Relaxed structures: Hf3GaC

The amount of Mn in Hf3GaC was varied, by putting it in place of one Hf atom (14-fold site) in cells of 30, 20 and 10 atoms. In each cell the atoms and the lattice relaxed.

Mn substituting for Hf (14-fold site) in Hf3GaC (Cmcm), 5.56% Mn, spin-polarized, relaxed in PBEsol:
{"group": "Amm2", "cell": {"a": 8.695, "b": 9.957, "c": 11.347}, "sites": [["C", "4c", 0.2401, 0, 0.3322], ["C", "8f", 0.2485, 0.1692, 0.8352], ["Ga", "2a", 0, 0, 0.0789], ["Ga", "2b", 0.5, 0, 0.5877], ["Ga", "4d", 0, 0.149, 0.5717], ["Ga", "4e", 0.5, 0.172, 0.0877], ["Hf", "2b", 0.5, 0, 0.2844], ["Hf", "4c", 0.2026, 0, 0.7099], ["Hf", "4c", 0.2978, 0, 0.9657], ["Hf", "4d", 0, 0.1646, 0.8874], ["Hf", "4e", 0.5, 0.165, 0.7875], ["Hf", "8f", 0.1967, 0.1687, 0.2035], ["Hf", "8f", 0.2931, 0.1637, 0.4613], ["Mn", "2a", 0, 0, 0.3645]]}

Mn substituting for Hf (14-fold site) in Hf3GaC (Cmcm), 8.33% Mn, spin-polarized, relaxed in PBEsol:
20
Lattice="-1.6464 5.6867 0 6.5986 0.0037 0 -3.2993 -0.0018 -8.6331" pbc="T T T"
C 0.01 0.001 -8.624
C 3.29 0.034 -8.521
Hf 0.012 4.213 -8.154
Hf -3.3 4.269 -8.195
Mn 3.277 0.425 -6.475
Hf 0.013 0.617 -6.475
Ga -1.805 2.698 -6.475
Ga 1.831 2.677 -6.475
Hf 0.012 4.213 -4.796
Hf 3.298 4.273 -4.754
C 3.29 0.034 -4.429
C 0.01 0.001 -4.325
Hf -1.665 1.481 -3.946
Hf 1.661 1.476 -3.948
Ga -0.002 2.901 -2.167
Hf 1.649 5.168 -2.198
Ga 3.297 2.903 -2.149
Hf -1.65 5.166 -2.119
Hf 1.634 1.482 -0.371
Hf 4.96 1.478 -0.368

Mn substituting for Hf (14-fold site) in Hf3GaC (Cmcm), 16.7% Mn, spin-polarized, relaxed in PBEsol:
10
Lattice="3.2709 0 0 1.6355 5.73 0 0 0 8.3962" pbc="T T T"
C 3.271 0.031 0.113
Hf 3.271 4.299 0.526
Mn 3.271 0.556 2.099
Ga 1.635 2.602 2.099
Hf 3.271 4.299 3.672
C 3.271 0.031 4.085
Hf 1.635 1.478 4.543
Ga 3.271 2.943 6.297
Hf 1.635 5.202 6.297
Hf 1.635 1.478 8.051
